Relaxed structures: amorphous Si0.8Sc0.2O1.16N0.5 on 4H-SiC

The learned potential PET-MAD made the insulator by melting and quenching. DFT then relaxed each cell, the stacks only partly.

A periodic stack with two interfaces, and hydrogen caps where the channel is cut (C120H24N25O58Sc9Si155), relaxed in r2SCAN:
391
Lattice="9.2284 5.328 0 -9.2284 5.328 0 0 0 46.9931" pbc="T T T"
Si -6.137 5.244 0.006
Si 3.096 5.333 0
Si -0.057 5.369 -0.003
Si -4.576 7.985 0.029
Si -1.568 8.007 0.027
Si 6.15 5.325 0.058
Si 4.615 7.947 0.073
C 0.028 1.799 0.532
C -3.034 1.785 0.577
C 1.526 4.47 0.59
C 7.711 4.47 0.598
C -6.126 7.064 0.596
C -3.072 7.067 0.624
C 3.054 7.105 0.603
C -4.608 4.397 0.659
C -1.547 4.441 0.653
C 4.623 4.441 0.693
C -0.03 7.114 0.665
C 1.543 9.745 0.667
Si -3.063 1.78 2.51
Si 0.005 1.783 2.481
Si -4.613 4.433 2.536
Si -1.539 4.44 2.52
Si 1.534 4.447 2.498
Si 4.614 4.439 2.541
Si 7.696 4.446 2.511
Si -6.148 7.093 2.502
Si -3.075 7.092 2.516
Si -0.006 7.106 2.531
Si 3.067 7.104 2.515
Si 1.539 9.762 2.528
C -1.538 0.888 3.142
C 1.538 0.888 3.142
C -6.152 3.552 3.142
C -3.076 3.552 3.142
C 0 3.552 3.142
C 3.076 3.552 3.142
C 6.152 3.552 3.142
C -4.614 6.216 3.142
C -1.538 6.216 3.142
C 1.538 6.216 3.142
C 4.614 6.216 3.142
C 0 8.88 3.142
Si -1.538 0.888 5.036
Si 1.538 0.888 5.036
Si -6.152 3.552 5.036
Si -3.076 3.552 5.036
Si 0 3.552 5.036
Si 3.076 3.552 5.036
Si 6.152 3.552 5.036
Si -4.614 6.216 5.036
Si -1.538 6.216 5.036
Si 1.538 6.216 5.036
Si 4.614 6.216 5.036
Si 0 8.88 5.036
C -3.076 1.776 5.666
C 0 1.776 5.666
C 3.076 1.776 5.666
C -7.69 4.44 5.666
C -4.614 4.44 5.666
C -1.538 4.44 5.666
C 1.538 4.44 5.666
C 4.614 4.44 5.666
C 7.69 4.44 5.666
C -3.076 7.104 5.666
C 0 7.104 5.666
C 3.076 7.104 5.666
Si -3.076 1.776 7.554
Si 0 1.776 7.554
Si 3.076 1.776 7.554
Si -7.69 4.44 7.554
Si -4.614 4.44 7.554
Si -1.538 4.44 7.554
Si 1.538 4.44 7.554
Si 4.614 4.44 7.554
Si 7.69 4.44 7.554
Si -3.076 7.104 7.554
Si 0 7.104 7.554
Si 3.076 7.104 7.554
C 0 0 8.178
C -4.614 2.664 8.178
C -1.538 2.664 8.178
C 1.538 2.664 8.178
C 4.614 2.664 8.178
C -6.152 5.328 8.178
C -3.076 5.328 8.178
C 0 5.328 8.178
C 3.076 5.328 8.178
C 6.152 5.328 8.178
C -1.538 7.992 8.178
C 1.538 7.992 8.178
Si 0 0 10.071
Si -4.614 2.664 10.071
Si -1.538 2.664 10.071
Si 1.538 2.664 10.071
Si 4.614 2.664 10.071
Si -6.152 5.328 10.071
Si -3.076 5.328 10.071
Si 0 5.328 10.071
Si 3.076 5.328 10.071
Si 6.152 5.328 10.071
Si -1.538 7.992 10.071
Si 1.538 7.992 10.071
C -3.076 1.776 10.702
C 0 1.776 10.702
C 3.076 1.776 10.702
C -7.69 4.44 10.702
C -4.614 4.44 10.702
C -1.538 4.44 10.702
C 1.538 4.44 10.702
C 4.614 4.44 10.702
C 7.69 4.44 10.702
C -3.076 7.104 10.702
C 0 7.104 10.702
C 3.076 7.104 10.702
H -3.076 1.776 11.772
H 0 1.776 11.772
H 3.076 1.776 11.772
H -7.69 4.44 11.772
H -4.614 4.44 11.772
H -1.538 4.44 11.772
H 1.538 4.44 11.772
H 4.614 4.44 11.772
H 7.69 4.44 11.772
H -3.076 7.104 11.772
H 0 7.104 11.772
H 3.076 7.104 11.772
H -3.076 1.776 15.632
H 0 1.776 15.632
H 3.076 1.776 15.632
H -7.69 4.44 15.632
H -4.614 4.44 15.632
H -1.538 4.44 15.632
H 1.538 4.44 15.632
H 4.614 4.44 15.632
H 7.69 4.44 15.632
H -3.076 7.104 15.632
H 0 7.104 15.632
H 3.076 7.104 15.632
C -3.076 1.776 16.702
C 0 1.776 16.702
C 3.076 1.776 16.702
C -7.69 4.44 16.702
C -4.614 4.44 16.702
C -1.538 4.44 16.702
C 1.538 4.44 16.702
C 4.614 4.44 16.702
C 7.69 4.44 16.702
C -3.076 7.104 16.702
C 0 7.104 16.702
C 3.076 7.104 16.702
Si 0 0 17.333
Si -4.614 2.664 17.333
Si -1.538 2.664 17.333
Si 1.538 2.664 17.333
Si 4.614 2.664 17.333
Si -6.152 5.328 17.333
Si -3.076 5.328 17.333
Si 0 5.328 17.333
Si 3.076 5.328 17.333
Si 6.152 5.328 17.333
Si -1.538 7.992 17.333
Si 1.538 7.992 17.333
C 0 0 19.227
C -4.614 2.664 19.227
C -1.538 2.664 19.227
C 1.538 2.664 19.227
C 4.614 2.664 19.227
C -6.152 5.328 19.227
C -3.076 5.328 19.227
C 0 5.328 19.227
C 3.076 5.328 19.227
C 6.152 5.328 19.227
C -1.538 7.992 19.227
C 1.538 7.992 19.227
Si -3.076 1.776 19.85
Si 0 1.776 19.85
Si 3.076 1.776 19.85
Si -7.69 4.44 19.85
Si -4.614 4.44 19.85
Si -1.538 4.44 19.85
Si 1.538 4.44 19.85
Si 4.614 4.44 19.85
Si 7.69 4.44 19.85
Si -3.076 7.104 19.85
Si 0 7.104 19.85
Si 3.076 7.104 19.85
C -3.076 1.776 21.738
C 0 1.776 21.738
C 3.076 1.776 21.738
C -7.69 4.44 21.738
C -4.614 4.44 21.738
C -1.538 4.44 21.738
C 1.538 4.44 21.738
C 4.614 4.44 21.738
C 7.69 4.44 21.738
C -3.076 7.104 21.738
C 0 7.104 21.738
C 3.076 7.104 21.738
Si -1.538 0.888 22.369
Si 1.538 0.888 22.369
Si -6.152 3.552 22.369
Si -3.076 3.552 22.369
Si 0 3.552 22.369
Si 3.076 3.552 22.369
Si 6.152 3.552 22.369
Si -4.614 6.216 22.369
Si -1.538 6.216 22.369
Si 1.538 6.216 22.369
Si 4.614 6.216 22.369
Si 0 8.88 22.369
C -1.538 0.888 24.262
C 1.538 0.888 24.262
C -6.152 3.552 24.262
C -3.076 3.552 24.262
C 0 3.552 24.262
C 3.076 3.552 24.262
C 6.152 3.552 24.262
C -4.614 6.216 24.262
C -1.538 6.216 24.262
C 1.538 6.216 24.262
C 4.614 6.216 24.262
C 0 8.88 24.262
Si -0.008 1.78 24.87
Si 3.069 1.777 24.896
Si -4.617 4.433 24.884
Si 1.528 4.44 24.888
Si 4.622 4.433 24.89
Si 7.685 4.447 24.912
Si -1.53 4.451 24.913
Si -3.077 7.108 24.881
Si -0.004 7.108 24.892
Si 3.084 7.104 24.937
Si 6.152 7.095 24.913
Si 1.527 9.76 24.866
C -0.022 1.796 26.722
C -4.624 4.441 26.75
C 1.505 9.755 26.709
C 3.048 1.77 26.815
C 1.518 4.444 26.76
C 4.623 4.411 26.774
C -1.523 4.484 26.825
C 7.674 4.462 26.812
C -3.082 7.125 26.77
C -0.015 7.124 26.757
C 6.152 7.089 26.806
C 3.095 7.094 26.908
Si -6.196 5.281 27.334
Si -0.007 0.034 27.369
Si -1.538 2.683 27.375
Si 1.484 2.681 27.402
Si 3.068 5.257 27.375
Si -3.098 5.364 27.367
Si -4.628 7.957 27.355
Si -1.536 8.018 27.406
Si 1.503 8.006 27.424
Si -4.555 2.696 27.483
Si 6.131 5.313 27.521
Si 0.054 5.4 27.475
O -6.371 5.098 28.938
O 1.243 2.67 29.023
O 3.088 4.84 28.969
O -1.614 8.02 29.013
N 0.177 0.222 29.074
N -1.493 2.749 29.125
O -4.188 2.889 29.102
N -3.185 5.343 29.089
O 0.366 5.659 29.072
O -4.62 7.892 29.136
N 1.361 8.17 29.135
N 5.826 5.15 29.228
Si -0.043 1.885 29.715
Si -2.861 3.695 29.7
Si -7.753 4.501 29.664
Si 4.382 4.346 29.78
Si -3.976 6.5 30.112
Si 0.971 6.782 30.168
Si -1.581 8.063 30.654
Si 6.206 5.177 30.996
O -5.127 5.907 31.06
O -2.933 7.241 31.072
O -0.289 7.22 31.114
O 2.113 6.265 31.155
O -0.015 1.799 31.292
O -2.722 4.079 31.267
N -7.6 4.572 31.32
N -1.63 9.605 31.311
N 4.612 4.595 31.404
O 6.383 6.594 31.813
Si -6.101 4.878 31.928
Sc 9.077 5.413 32.219
O -5.051 3.608 32.307
Si -3.538 4.122 32.649
Sc 3.298 5.879 32.716
O -6.36 5.546 33.382
Si 6.544 6.781 33.45
O -3.726 5.509 33.498
O -2.574 3.184 33.626
N -1.243 0.726 33.935
O 5.032 6.609 34.05
O 2.266 7.17 34.076
N 2.671 4.674 34.442
Si -5.112 5.819 34.382
O 0.359 2.796 34.461
Sc -1.026 3.949 34.947
O -5.427 7.33 34.864
Si -0.267 1.426 35.154
Si 1.88 6.022 35.18
Si 3.602 3.576 35.305
O 0.129 5.85 35.541
Sc 3.943 7.771 35.532
O 5.138 3.966 35.651
N -5.155 4.8 35.743
O 0.919 0.613 35.875
O -1.721 7.961 35.956
O -2.3 5.287 36.054
O -1.267 2.291 36.191
O 7.088 5.369 36.516
Si -1.181 6.505 36.467
O 2.653 6.578 36.488
Si 6.506 3.84 36.55
O 2.781 3.268 36.749
N -3.631 2.885 36.797
Si -3.753 4.577 36.778
Sc -6.71 6.042 36.937
Si -2.598 1.517 37.252
O -3.987 5.593 38.035
O 5.333 6.055 38.147
N -1.032 6.445 38.136
N -3.082 8.714 38.159
Si 2.434 3.727 38.253
O -7.049 4.779 38.318
O -1.622 1.62 38.593
O 1.984 2.219 38.794
N 1.26 4.814 38.8
Si 5.328 4.648 38.896
O 3.759 4.14 39.108
Si -0.388 5.254 39.112
Sc -2.862 6.857 39.091
O -1.576 4.118 39.285
Si -1.566 2.589 39.848
Si -6.924 4.507 39.875
O -5.576 3.751 40.294
Si 1.453 2.132 40.37
O 5.704 4.753 40.513
Si 1.611 5.133 40.496
O -0.129 2.359 40.561
O 1.017 9.053 40.61
N 0.033 5.62 40.794
N -7.29 5.954 40.918
O -2.722 2.212 40.962
O 2.047 3.567 41.016
O 2.858 5.991 41.052
O -2.387 6.594 41.075
Sc 4.517 7.891 41.504
Sc 4.014 4.461 41.692
Si -8.377 4.886 41.752
Si -1.147 6.063 41.931
Sc 6.753 5.612 41.975
O 8.64 5.398 42.168
N 4.862 6.215 42.924
O -1.55 4.789 42.992
O -0.459 7.131 43.022
O -4.619 3.847 43.058
O 6.183 3.841 43.055
O 1.573 9.66 43.111
O 3.274 3.451 43.158
Si 4.62 6.175 44.533
Si -4.632 4.2 44.569
Si -1.61 4.561 44.584
Si -0.286 7.224 44.614
Si -3.051 8.81 44.576
Si 3.249 3.588 44.699
Si 1.547 9.638 44.682
N 4.734 2.858 45.307
O -1.37 3.044 45.263
N -6.102 4.771 45.304
N -3.216 4.931 45.251
N 3.318 5.281 45.263
O 6.02 5.288 45.331
N -0.414 5.61 45.302
O 4.651 7.765 45.335
N 1.146 8.035 45.254
N -1.659 8.108 45.281
O 1.938 2.873 45.372
O -8.82 5.31 45.355
Si -1.487 2.73 46.905
Si 1.604 2.692 46.966
Si -9.159 5.336 46.968
Si -3.101 5.274 46.979
Si 1.47 7.974 46.981

A periodic stack with two interfaces, and hydrogen caps where the channel is cut (C120H24N25O58Sc9Si155), relaxed in r2SCAN:
391
Lattice="9.2284 5.328 0 -9.2284 5.328 0 0 0 46.514" pbc="T T T"
Si -9.197 5.328 0.001
Si -0.024 5.352 0.017
Si 4.582 7.923 -0.001
Si -4.589 7.967 0.033
Si 1.513 7.981 0.033
Si -3.021 5.332 0.098
Si 6.146 5.325 0.126
C 0.003 1.8 0.497
C -6.164 7.073 0.544
C -7.632 4.448 0.596
C -4.579 4.391 0.619
C -1.517 4.406 0.634
C 1.527 4.435 0.59
C 3.046 7.059 0.612
C 6.139 7.1 0.649
C 4.61 4.418 0.669
C 7.704 4.468 0.659
C -3.045 7.111 0.686
C -0.014 7.108 0.656
Si -3.078 1.781 2.526
Si 0.002 1.783 2.467
Si -7.671 4.446 2.494
Si -4.614 4.427 2.508
Si -1.534 4.43 2.518
Si 1.539 4.44 2.496
Si 4.611 4.432 2.533
Si 7.692 4.442 2.527
Si -6.161 7.09 2.473
Si -3.065 7.111 2.533
Si -0.007 7.104 2.521
Si 3.067 7.091 2.509
C -1.538 0.888 3.142
C 1.538 0.888 3.142
C -6.152 3.552 3.142
C -3.076 3.552 3.142
C 0 3.552 3.142
C 3.076 3.552 3.142
C 6.152 3.552 3.142
C -4.614 6.216 3.142
C -1.538 6.216 3.142
C 1.538 6.216 3.142
C 4.614 6.216 3.142
C 0 8.88 3.142
Si -1.538 0.888 5.036
Si 1.538 0.888 5.036
Si -6.152 3.552 5.036
Si -3.076 3.552 5.036
Si 0 3.552 5.036
Si 3.076 3.552 5.036
Si 6.152 3.552 5.036
Si -4.614 6.216 5.036
Si -1.538 6.216 5.036
Si 1.538 6.216 5.036
Si 4.614 6.216 5.036
Si 0 8.88 5.036
C -3.076 1.776 5.666
C 0 1.776 5.666
C 3.076 1.776 5.666
C -7.69 4.44 5.666
C -4.614 4.44 5.666
C -1.538 4.44 5.666
C 1.538 4.44 5.666
C 4.614 4.44 5.666
C 7.69 4.44 5.666
C -3.076 7.104 5.666
C 0 7.104 5.666
C 3.076 7.104 5.666
Si -3.076 1.776 7.554
Si 0 1.776 7.554
Si 3.076 1.776 7.554
Si -7.69 4.44 7.554
Si -4.614 4.44 7.554
Si -1.538 4.44 7.554
Si 1.538 4.44 7.554
Si 4.614 4.44 7.554
Si 7.69 4.44 7.554
Si -3.076 7.104 7.554
Si 0 7.104 7.554
Si 3.076 7.104 7.554
C 0 0 8.178
C -4.614 2.664 8.178
C -1.538 2.664 8.178
C 1.538 2.664 8.178
C 4.614 2.664 8.178
C -6.152 5.328 8.178
C -3.076 5.328 8.178
C 0 5.328 8.178
C 3.076 5.328 8.178
C 6.152 5.328 8.178
C -1.538 7.992 8.178
C 1.538 7.992 8.178
Si 0 0 10.071
Si -4.614 2.664 10.071
Si -1.538 2.664 10.071
Si 1.538 2.664 10.071
Si 4.614 2.664 10.071
Si -6.152 5.328 10.071
Si -3.076 5.328 10.071
Si 0 5.328 10.071
Si 3.076 5.328 10.071
Si 6.152 5.328 10.071
Si -1.538 7.992 10.071
Si 1.538 7.992 10.071
C -3.076 1.776 10.702
C 0 1.776 10.702
C 3.076 1.776 10.702
C -7.69 4.44 10.702
C -4.614 4.44 10.702
C -1.538 4.44 10.702
C 1.538 4.44 10.702
C 4.614 4.44 10.702
C 7.69 4.44 10.702
C -3.076 7.104 10.702
C 0 7.104 10.702
C 3.076 7.104 10.702
H -3.076 1.776 11.772
H 0 1.776 11.772
H 3.076 1.776 11.772
H -7.69 4.44 11.772
H -4.614 4.44 11.772
H -1.538 4.44 11.772
H 1.538 4.44 11.772
H 4.614 4.44 11.772
H 7.69 4.44 11.772
H -3.076 7.104 11.772
H 0 7.104 11.772
H 3.076 7.104 11.772
H -3.076 1.776 15.632
H 0 1.776 15.632
H 3.076 1.776 15.632
H -7.69 4.44 15.632
H -4.614 4.44 15.632
H -1.538 4.44 15.632
H 1.538 4.44 15.632
H 4.614 4.44 15.632
H 7.69 4.44 15.632
H -3.076 7.104 15.632
H 0 7.104 15.632
H 3.076 7.104 15.632
C -3.076 1.776 16.702
C 0 1.776 16.702
C 3.076 1.776 16.702
C -7.69 4.44 16.702
C -4.614 4.44 16.702
C -1.538 4.44 16.702
C 1.538 4.44 16.702
C 4.614 4.44 16.702
C 7.69 4.44 16.702
C -3.076 7.104 16.702
C 0 7.104 16.702
C 3.076 7.104 16.702
Si 0 0 17.333
Si -4.614 2.664 17.333
Si -1.538 2.664 17.333
Si 1.538 2.664 17.333
Si 4.614 2.664 17.333
Si -6.152 5.328 17.333
Si -3.076 5.328 17.333
Si 0 5.328 17.333
Si 3.076 5.328 17.333
Si 6.152 5.328 17.333
Si -1.538 7.992 17.333
Si 1.538 7.992 17.333
C 0 0 19.227
C -4.614 2.664 19.227
C -1.538 2.664 19.227
C 1.538 2.664 19.227
C 4.614 2.664 19.227
C -6.152 5.328 19.227
C -3.076 5.328 19.227
C 0 5.328 19.227
C 3.076 5.328 19.227
C 6.152 5.328 19.227
C -1.538 7.992 19.227
C 1.538 7.992 19.227
Si -3.076 1.776 19.85
Si 0 1.776 19.85
Si 3.076 1.776 19.85
Si -7.69 4.44 19.85
Si -4.614 4.44 19.85
Si -1.538 4.44 19.85
Si 1.538 4.44 19.85
Si 4.614 4.44 19.85
Si 7.69 4.44 19.85
Si -3.076 7.104 19.85
Si 0 7.104 19.85
Si 3.076 7.104 19.85
C -3.076 1.776 21.738
C 0 1.776 21.738
C 3.076 1.776 21.738
C -7.69 4.44 21.738
C -4.614 4.44 21.738
C -1.538 4.44 21.738
C 1.538 4.44 21.738
C 4.614 4.44 21.738
C 7.69 4.44 21.738
C -3.076 7.104 21.738
C 0 7.104 21.738
C 3.076 7.104 21.738
Si -1.538 0.888 22.369
Si 1.538 0.888 22.369
Si -6.152 3.552 22.369
Si -3.076 3.552 22.369
Si 0 3.552 22.369
Si 3.076 3.552 22.369
Si 6.152 3.552 22.369
Si -4.614 6.216 22.369
Si -1.538 6.216 22.369
Si 1.538 6.216 22.369
Si 4.614 6.216 22.369
Si 0 8.88 22.369
C -1.538 0.888 24.262
C 1.538 0.888 24.262
C -6.152 3.552 24.262
C -3.076 3.552 24.262
C 0 3.552 24.262
C 3.076 3.552 24.262
C 6.152 3.552 24.262
C -4.614 6.216 24.262
C -1.538 6.216 24.262
C 1.538 6.216 24.262
C 4.614 6.216 24.262
C 0 8.88 24.262
Si -0.003 1.775 24.873
Si 3.08 1.785 24.872
Si -4.614 4.436 24.94
Si -1.536 4.445 24.922
Si 1.528 4.446 24.878
Si 7.699 4.446 24.879
Si 4.614 4.452 24.888
Si -3.076 7.094 24.87
Si -0.002 7.09 24.86
Si 3.073 7.103 24.911
Si 6.137 7.101 24.908
Si 1.528 9.771 24.889
C -0.016 1.788 26.736
C 3.084 1.818 26.747
C -3.073 7.094 26.737
C -0.014 7.079 26.726
C -7.718 4.455 26.781
C 1.515 4.467 26.752
C 4.61 4.475 26.785
C 3.043 7.102 26.823
C 6.11 7.105 26.816
C -1.523 9.774 26.771
C -4.63 4.442 26.897
C -1.542 4.453 26.855
Si 1.514 2.707 27.332
Si 4.643 2.69 27.32
Si -1.526 7.974 27.262
Si -1.563 2.662 27.365
Si 3.046 5.316 27.423
Si 6.169 5.323 27.419
Si -6.192 5.372 27.361
Si 1.488 8.001 27.359
Si -0.012 0.044 27.456
Si 0.006 5.342 27.479
Si -3.074 5.353 27.536
Si 4.554 7.968 27.541
O -6.479 5.619 28.95
O -4.289 8.131 28.941
O -1.664 2.485 29.002
O -1.47 7.921 28.977
O 1.173 7.984 28.957
N 1.471 2.769 29.069
O 2.891 5.112 29.052
O -2.969 5.468 29.141
N -0.015 0.372 29.239
N 6.457 5.142 29.17
O 4.4 7.77 29.154
N 0.219 5.487 29.296
Si 1.517 1.122 29.664
Si -3.012 8.831 29.701
Si -1.593 0.988 29.823
Si 1.616 4.362 29.783
Si -0.013 7.231 29.783
Si 4.157 8.115 30.782
Sc -3.864 6.111 30.95
Sc -1.991 3.863 31.024
O -4.128 4.078 30.986
O 2.592 8.562 31.031
O -7.147 6.383 31.146
O -2.014 1.673 31.214
N -3.033 8.15 31.174
O 1.968 4.075 31.334
N -0.093 7.927 31.335
N 4.508 6.971 31.958
O -0.389 3.618 32.097
N -2.335 5.589 32.081
Si 1.413 8.38 32.141
Si -1.632 8.496 32.074
O 7.66 4.754 32.167
Si 1.085 3.493 32.627
Si -7.183 6 32.718
Sc 6.222 5.962 32.798
O 1.348 9.874 32.878
O -5.61 6.056 33.214
N 1.857 7.125 33.218
O 1.336 2.008 33.3
Si 3.641 7.126 33.428
O -1.824 7.848 33.539
Si -1.997 6.215 33.593
O 1.6 4.456 33.849
O 4.26 5.784 34.155
O -5.219 3.112 34.314
O -0.561 5.831 34.272
Si 1.05 5.995 34.267
O -3.362 6.014 34.592
Si -4.911 6.661 34.615
O 4.154 2.896 34.692
N 6.936 6.032 34.772
O -2.386 3.412 35.029
Sc 3.321 4.552 35.343
Sc -4.197 4.101 35.615
N 1.849 6.044 35.739
Si -2.595 2.028 35.806
O 0.207 10.402 35.766
Si 7.783 5.137 35.898
O -5.497 5.929 35.953
O -1.89 8.942 36.271
N -3.771 2.53 37.007
O 2.027 8.628 36.992
O -1.763 1.054 37.119
Si 1.574 6.984 37.053
Si 0.926 9.882 37.121
O -0.06 6.993 37.286
O 3.489 4.058 37.462
Si -1.242 8.109 37.557
Sc -6.054 7.003 37.859
N -7.574 5.621 38.214
O 2.632 6.518 38.249
O -2.535 7.417 38.207
N -0.299 9.346 38.221
Si -2.971 1.72 38.291
Si 3.673 5.273 38.547
O 5.25 5.756 38.721
N -4.736 5.794 38.786
Sc -6.015 4.168 38.913
Si -3.509 6.805 39.376
Si 0.433 10.212 39.505
N -2.297 2.398 39.617
O 2.527 2.24 40.013
O -4.248 8.194 40.01
O 3.33 4.816 40.076
N 1.708 9.361 40.291
N 8.485 5.629 40.41
O -2.483 6.295 40.508
Si -1.125 1.927 40.706
Si 3.576 3.347 40.689
O 0.28 2.67 41.14
Sc 6.479 5.17 41.137
Si 1.728 2.062 41.497
Si -2.241 7.079 41.913
N -2.376 8.765 41.907
Si 1.737 9.634 41.949
O -1.947 1.785 42.213
O -7.409 5.942 42.161
N 2.91 3.127 42.267
O -0.813 6.602 42.527
O 3.049 8.88 42.551
O 5.031 5.516 42.699
O 0.422 9.109 42.719
O -1.139 4.131 42.839
O -3.575 6.595 42.795
O 1.303 5.005 42.903
O -3.66 3.686 42.987
Si -2.195 3.032 43.272
Si -0.214 5.339 43.316
Si 2.352 4.03 43.691
Sc 6.083 3.63 43.787
Si -5.111 3.687 43.756
Si 4.586 6.04 44.162
Si -4.204 6.283 44.265
Si 0.05 8.947 44.272
N -5.515 5.159 44.623
O 1.636 2.953 44.733
N 3.25 5.116 44.719
O -1.839 2.62 44.812
N 4.397 7.653 44.771
N -1.432 8.29 44.788
O -0.144 5.448 44.923
N -4.494 7.824 44.867
O 1.327 8.108 44.919
O 0.1 10.487 44.889
O 5.942 5.4 44.979
O -2.959 5.477 44.992
Si -1.593 2.655 46.442
Si 1.559 2.697 46.387
Si -6.048 5.281 46.376
Si 3.073 5.266 46.483
Si -1.531 8.024 46.486
